Relaxed point defects in GdPdAl (Pnma)

Each is one defect in a periodic cell, named by the atoms that it adds and removes. Nearby atoms may have rearranged, and its site needn't be the most stable one. Unless it was free, the lattice is the bulk crystal's, which may come from another functional.

One Pd vacancy (Al16Gd16Pd15, net moment 0.3 μB), relaxed in r2SCAN:
47
Lattice="-7.0015 -0.0173 7.7585 6.9796 -8.8872 0 -13.9592 17.7744 15.5169" pbc="T T T"
Pd 5.427 -7.78 0.936
Gd 3.237 -5.543 1.393
Gd -0.264 -1.149 2.47
Pd 1.924 -3.332 2.96
Al -2.467 1.111 3.377
Al 2.497 -5.569 4.374
Pd -1.915 -1.103 4.778
Gd 0.231 -3.35 5.27
Gd -3.242 1.098 6.356
Pd -5.426 3.317 6.865
Al -1.015 -5.571 7.256
Al -0.978 -1.076 7.25
Al -6.06 1.106 8.204
Al -5.99 5.555 8.249
Pd -1.575 -3.319 8.676
Pd -1.618 1.107 8.72
Gd -3.756 -1.055 9.191
Gd -3.736 3.281 9.187
Gd -7.254 3.363 10.231
Gd -7.237 7.793 10.244
Pd -5.055 5.547 10.72
Al -9.502 5.551 11.161
Al -9.541 10.005 11.205
Al -4.47 -1.206 12.174
Al -4.458 3.391 12.17
Pd -8.911 3.306 12.537
Pd -8.93 7.773 12.558
Gd -6.631 1.096 12.87
Gd -6.749 5.549 13.026
Gd -10.238 5.479 14.159
Gd -10.231 9.991 14.174
Pd -12.409 7.761 14.601
Pd -12.396 12.216 14.601
Al -7.967 3.267 15.008
Al -7.985 7.764 15.012
Al -13.035 9.991 15.96
Al -12.969 14.444 16.004
Pd -8.553 5.52 16.431
Gd -10.733 7.76 16.906
Gd -14.225 12.201 18.002
Pd -12.029 9.986 18.465
Al -16.482 14.435 18.917
Al -11.471 7.759 19.887
Pd -15.915 12.211 20.316
Gd -13.729 9.978 20.751
Gd -17.218 14.479 21.919
Pd -19.397 16.659 22.379
